Relaxed structures from a DFT study of borazine adsorbed on bare Cu(111)

They can include metastable forms and reference structures, such as a clean host or a free molecule. Learned potentials proposed many of the starting structures, and made any amorphous part.

A slab (B3Cu64H6N3), relaxed in r2SCAN+rVV10 with the first 32 atoms held:
76
Lattice="10.07 0 0 -5.035 8.7209 0 0 0 27" pbc="T T F"
Cu 0 1.454 5
Cu 2.518 1.454 5
Cu 5.035 1.454 5
Cu 7.553 1.454 5
Cu -1.259 3.634 5
Cu 1.259 3.634 5
Cu 3.776 3.634 5
Cu 6.294 3.634 5
Cu -2.518 5.814 5
Cu 0 5.814 5
Cu 2.518 5.814 5
Cu 5.035 5.814 5
Cu -3.776 7.994 5
Cu -1.259 7.994 5
Cu 1.259 7.994 5
Cu 3.776 7.994 5
Cu 1.259 0.727 7.056
Cu 3.776 0.727 7.056
Cu 6.294 0.727 7.056
Cu 8.811 0.727 7.056
Cu 0 2.907 7.056
Cu 2.518 2.907 7.056
Cu 5.035 2.907 7.056
Cu 7.553 2.907 7.056
Cu -1.259 5.087 7.056
Cu 1.259 5.087 7.056
Cu 3.776 5.087 7.056
Cu 6.294 5.087 7.056
Cu -2.518 7.267 7.056
Cu 0 7.267 7.056
Cu 2.518 7.267 7.056
Cu 5.035 7.267 7.056
Cu 2.472 0.017 9.071
Cu 4.997 0.022 9.084
Cu 7.523 0.017 9.074
Cu 10.031 0.029 9.095
Cu 1.215 2.212 9.11
Cu 3.74 2.201 9.083
Cu 6.256 2.202 9.084
Cu 8.777 2.21 9.114
Cu 2.468 4.383 9.111
Cu 4.998 4.391 9.072
Cu 7.525 4.383 9.113
Cu -1.292 6.553 9.113
Cu 1.216 6.555 9.114
Cu 3.732 6.56 9.095
Cu 6.261 6.559 9.095
Cu -0.039 4.383 9.158
Cu 2.491 1.459 11.093
Cu 4.983 1.483 11.14
Cu 7.473 1.46 11.093
Cu 3.758 3.654 11.093
Cu 6.205 3.652 11.092
Cu 4.981 5.844 11.114
Cu -3.829 8.025 11.114
Cu 3.724 8.024 11.113
Cu -1.319 8.062 11.092
Cu 1.214 8.059 11.093
Cu -0.053 1.465 11.159
Cu -1.356 3.638 11.171
Cu 1.255 3.636 11.173
Cu -2.588 5.854 11.167
Cu -0.052 5.896 11.172
Cu 2.48 5.854 11.159
B -0.056 2.914 13.34
B -1.336 5.132 13.315
B 1.225 5.132 13.34
N -1.287 3.682 13.365
N 1.174 3.682 13.38
N -0.056 5.814 13.365
H -0.058 1.725 13.5
H 2.044 3.18 13.498
H 7.912 3.179 13.479
H -2.369 5.728 13.459
H 2.253 5.728 13.5
H -0.056 6.82 13.479

A slab (B3Cu64H6N3), relaxed in r2SCAN+rVV10 with the first 32 atoms held:
76
Lattice="10.07 0 0 -5.035 8.7209 0 0 0 27" pbc="T T F"
Cu 0 1.454 5
Cu 2.518 1.454 5
Cu 5.035 1.454 5
Cu 7.553 1.454 5
Cu -1.259 3.634 5
Cu 1.259 3.634 5
Cu 3.776 3.634 5
Cu 6.294 3.634 5
Cu -2.518 5.814 5
Cu 0 5.814 5
Cu 2.518 5.814 5
Cu 5.035 5.814 5
Cu -3.776 7.994 5
Cu -1.259 7.994 5
Cu 1.259 7.994 5
Cu 3.776 7.994 5
Cu 1.259 0.727 7.056
Cu 3.776 0.727 7.056
Cu 6.294 0.727 7.056
Cu 8.811 0.727 7.056
Cu 0 2.907 7.056
Cu 2.518 2.907 7.056
Cu 5.035 2.907 7.056
Cu 7.553 2.907 7.056
Cu -1.259 5.087 7.056
Cu 1.259 5.087 7.056
Cu 3.776 5.087 7.056
Cu 6.294 5.087 7.056
Cu -2.518 7.267 7.056
Cu 0 7.267 7.056
Cu 2.518 7.267 7.056
Cu 5.035 7.267 7.056
Cu 2.479 0.029 9.095
Cu 4.997 0.022 9.096
Cu 7.514 0.03 9.097
Cu 10.03 0.031 9.095
Cu 1.212 2.207 9.138
Cu 3.732 2.199 9.096
Cu 6.262 2.2 9.096
Cu 8.779 2.207 9.138
Cu -0.039 4.376 9.139
Cu 2.471 4.38 9.094
Cu 4.996 4.387 9.068
Cu 7.522 4.378 9.096
Cu -1.292 6.558 9.097
Cu 1.214 6.559 9.098
Cu 3.741 6.561 9.071
Cu 6.251 6.561 9.068
Cu 4.981 1.481 11.123
Cu 3.755 3.672 11.091
Cu 6.208 3.671 11.093
Cu 4.981 5.846 11.122
Cu -2.593 5.871 11.093
Cu 2.485 5.868 11.092
Cu -3.82 7.995 11.092
Cu -1.309 8.028 11.123
Cu 1.201 8.028 11.122
Cu 3.713 7.997 11.093
Cu -0.055 1.437 11.173
Cu 2.484 1.473 11.162
Cu 7.476 1.472 11.16
Cu -1.358 3.692 11.171
Cu 1.246 3.69 11.171
Cu -0.054 5.872 11.163
N -0.056 1.524 13.391
B 1.225 2.204 13.352
B 8.736 2.207 13.367
N -1.284 3.656 13.391
N 1.177 3.654 13.385
B -0.053 4.422 13.353
H -0.056 0.519 13.505
H 2.255 1.609 13.506
H 7.707 1.614 13.529
H -2.153 4.16 13.504
H 2.047 4.156 13.495
H -0.051 5.611 13.505

A slab (B3Cu64H6N3), relaxed in r2SCAN+rVV10 with the first 32 atoms held:
76
Lattice="10.07 0 0 -5.035 8.7209 0 0 0 27" pbc="T T F"
Cu 0 1.454 5
Cu 2.518 1.454 5
Cu 5.035 1.454 5
Cu 7.553 1.454 5
Cu -1.259 3.634 5
Cu 1.259 3.634 5
Cu 3.776 3.634 5
Cu 6.294 3.634 5
Cu -2.518 5.814 5
Cu 0 5.814 5
Cu 2.518 5.814 5
Cu 5.035 5.814 5
Cu -3.776 7.994 5
Cu -1.259 7.994 5
Cu 1.259 7.994 5
Cu 3.776 7.994 5
Cu 1.259 0.727 7.056
Cu 3.776 0.727 7.056
Cu 6.294 0.727 7.056
Cu 8.811 0.727 7.056
Cu 0 2.907 7.056
Cu 2.518 2.907 7.056
Cu 5.035 2.907 7.056
Cu 7.553 2.907 7.056
Cu -1.259 5.087 7.056
Cu 1.259 5.087 7.056
Cu 3.776 5.087 7.056
Cu 6.294 5.087 7.056
Cu -2.518 7.267 7.056
Cu 0 7.267 7.056
Cu 2.518 7.267 7.056
Cu 5.035 7.267 7.056
Cu 2.473 0.017 9.097
Cu 5 0.019 9.071
Cu 7.51 0.019 9.068
Cu 10.037 0.017 9.096
Cu 1.22 2.201 9.096
Cu 3.738 2.209 9.098
Cu 6.253 2.209 9.094
Cu 8.773 2.208 9.096
Cu -0.045 4.378 9.096
Cu 2.486 4.379 9.097
Cu 5.002 4.386 9.139
Cu 7.506 4.386 9.138
Cu -1.306 6.559 9.094
Cu 1.22 6.566 9.068
Cu 3.746 6.557 9.097
Cu 6.254 6.554 9.139
Cu -0.05 1.484 11.123
Cu 2.459 1.484 11.122
Cu 4.971 1.453 11.091
Cu 7.509 1.45 11.091
Cu 1.205 3.659 11.123
Cu 2.432 5.85 11.094
Cu -0.022 5.851 11.092
Cu -1.293 8.046 11.093
Cu 1.204 8.024 11.122
Cu 3.702 8.048 11.094
Cu 3.699 3.649 11.162
Cu 6.239 3.614 11.17
Cu -1.292 3.651 11.164
Cu -2.53 5.868 11.173
Cu 4.936 5.869 11.173
Cu -3.83 8.049 11.16
B 7.521 4.367 13.342
N 6.241 3.685 13.382
B 4.962 4.367 13.358
N -2.598 5.816 13.389
N 5.012 5.816 13.395
B 6.242 6.583 13.371
H 6.242 2.679 13.491
H -1.518 3.771 13.491
H 3.933 3.771 13.513
H -1.728 6.318 13.502
H 4.142 6.317 13.513
H -3.828 7.769 13.537

A slab (B3Cu64H6N3), relaxed in rev-vdW-DF2 with the first 32 atoms held:
76
Lattice="10.204 0 0 -5.102 8.8369 0 0 0 27.3591" pbc="T T F"
Cu 0 1.473 5.066
Cu 2.551 1.473 5.066
Cu 5.102 1.473 5.066
Cu 7.653 1.473 5.066
Cu -1.276 3.682 5.066
Cu 1.276 3.682 5.066
Cu 3.826 3.682 5.066
Cu 6.378 3.682 5.066
Cu -2.551 5.891 5.066
Cu 0 5.891 5.066
Cu 2.551 5.891 5.066
Cu 5.102 5.891 5.066
Cu -3.826 8.1 5.066
Cu -1.276 8.1 5.066
Cu 1.276 8.1 5.066
Cu 3.826 8.1 5.066
Cu 1.276 0.737 7.15
Cu 3.826 0.737 7.15
Cu 6.378 0.737 7.15
Cu 8.928 0.737 7.15
Cu 0 2.946 7.15
Cu 2.551 2.946 7.15
Cu 5.102 2.946 7.15
Cu 7.653 2.946 7.15
Cu -1.276 5.155 7.15
Cu 1.276 5.155 7.15
Cu 3.826 5.155 7.15
Cu 6.378 5.155 7.15
Cu -2.551 7.364 7.15
Cu 0 7.364 7.15
Cu 2.552 7.364 7.15
Cu 5.102 7.364 7.15
Cu 2.508 0.016 9.193
Cu 5.066 0.022 9.205
Cu 7.624 0.017 9.195
Cu 10.167 0.025 9.211
Cu 1.235 2.239 9.226
Cu 3.792 2.229 9.204
Cu 6.34 2.229 9.205
Cu 8.895 2.238 9.228
Cu 2.505 4.439 9.226
Cu 5.067 4.447 9.193
Cu 7.626 4.439 9.228
Cu -1.307 6.641 9.228
Cu 1.234 6.642 9.228
Cu 3.786 6.647 9.211
Cu 6.344 6.646 9.21
Cu -0.038 4.44 9.274
Cu 2.526 1.479 11.246
Cu 7.582 1.48 11.246
Cu 3.808 3.701 11.246
Cu 6.298 3.7 11.246
Cu -1.331 8.16 11.246
Cu 1.234 8.158 11.246
Cu -0.049 1.485 11.29
Cu 5.055 1.5 11.29
Cu -1.364 3.687 11.312
Cu 1.27 3.685 11.312
Cu -2.614 5.928 11.294
Cu 2.516 5.927 11.29
Cu 5.054 5.919 11.264
Cu -0.048 5.965 11.313
Cu -3.874 8.129 11.264
Cu 3.78 8.127 11.264
B -0.046 2.964 13.598
N -1.279 3.733 13.599
N 1.185 3.734 13.606
B -1.329 5.185 13.586
B 1.236 5.185 13.598
N -0.046 5.868 13.599
H 2.064 3.227 13.714
H 8.046 3.227 13.705
H -2.362 5.782 13.743
H -0.047 6.883 13.705
H -0.047 1.774 13.767
H 2.267 5.782 13.767

A slab (B3Cu64H6N3), relaxed in vdW-DF2 with the first 32 atoms held:
76
Lattice="10.6168 0 0 -5.3084 9.1944 0 0 0 28.4661" pbc="T T F"
Cu 0 1.533 5.271
Cu 2.655 1.533 5.271
Cu 5.308 1.533 5.271
Cu 7.963 1.533 5.271
Cu -1.327 3.831 5.271
Cu 1.327 3.831 5.271
Cu 3.981 3.831 5.271
Cu 6.636 3.831 5.271
Cu -2.655 6.13 5.271
Cu 0 6.13 5.271
Cu 2.655 6.13 5.271
Cu 5.308 6.13 5.271
Cu -3.981 8.428 5.271
Cu -1.327 8.428 5.271
Cu 1.327 8.428 5.271
Cu 3.981 8.428 5.271
Cu 1.327 0.766 7.439
Cu 3.981 0.766 7.439
Cu 6.636 0.766 7.439
Cu 9.289 0.766 7.439
Cu 0 3.065 7.439
Cu 2.655 3.065 7.439
Cu 5.308 3.065 7.439
Cu 7.963 3.065 7.439
Cu -1.327 5.363 7.439
Cu 1.327 5.363 7.439
Cu 3.981 5.363 7.439
Cu 6.636 5.363 7.439
Cu -2.655 7.662 7.439
Cu 0 7.662 7.439
Cu 2.655 7.662 7.439
Cu 5.308 7.662 7.439
Cu 2.63 0.013 9.585
Cu 5.284 0.015 9.587
Cu 7.94 0.013 9.586
Cu 10.593 0.012 9.587
Cu 1.304 2.311 9.587
Cu 3.959 2.312 9.586
Cu 6.611 2.312 9.587
Cu 9.265 2.311 9.587
Cu -0.024 4.611 9.594
Cu 2.632 4.611 9.587
Cu 5.285 4.612 9.585
Cu 7.937 4.611 9.587
Cu -1.352 6.91 9.587
Cu 1.304 6.911 9.587
Cu 3.959 6.91 9.587
Cu 6.61 6.91 9.587
Cu -0.024 1.542 11.736
Cu 2.634 1.543 11.74
Cu 5.284 1.546 11.749
Cu 7.935 1.544 11.74
Cu -1.359 3.841 11.733
Cu 1.311 3.84 11.733
Cu 3.962 3.843 11.74
Cu 6.607 3.843 11.74
Cu -2.682 6.146 11.737
Cu 2.634 6.145 11.737
Cu 5.285 6.143 11.744
Cu -0.025 6.152 11.734
Cu -4.005 8.442 11.744
Cu -1.352 8.447 11.74
Cu 1.303 8.447 11.74
Cu 3.957 8.442 11.743
H -0.018 1.957 15.135
B -0.018 3.144 15.132
H 2.082 3.395 15.12
H 8.498 3.395 15.128
N -1.243 3.901 15.131
N 1.206 3.901 15.126
B -1.286 5.339 15.136
B 1.249 5.34 15.132
H -2.314 5.933 15.143
H 2.277 5.933 15.135
N -0.018 6.022 15.131
H -0.018 7.034 15.129

The free adsorbate (B3H6N3), relaxed in rev-vdW-DF2:
12
B3H6N3
B -1.145 -0.84 -0.316
N 0.147 -1.089 -0.88
B 1.297 -0.285 -0.594
N 1.108 0.813 0.306
B -0.152 1.125 0.91
N -1.255 0.276 0.575
H -2.09 -1.532 -0.577
H 0.253 -1.874 -1.515
H 2.367 -0.52 -1.085
H 1.907 1.399 0.526
H -0.277 2.053 1.661
H -2.161 0.475 0.989

The free adsorbate (B3H6N3), relaxed in vdW-DF2:
12
B3H6N3
B -1.15 -0.843 -0.317
N 0.147 -1.093 -0.884
B 1.302 -0.286 -0.597
N 1.112 0.816 0.307
B -0.152 1.13 0.914
N -1.26 0.277 0.577
H -2.085 -1.528 -0.575
H 0.253 -1.874 -1.515
H 2.361 -0.519 -1.082
H 1.908 1.399 0.526
H -0.276 2.048 1.656
H -2.16 0.475 0.989
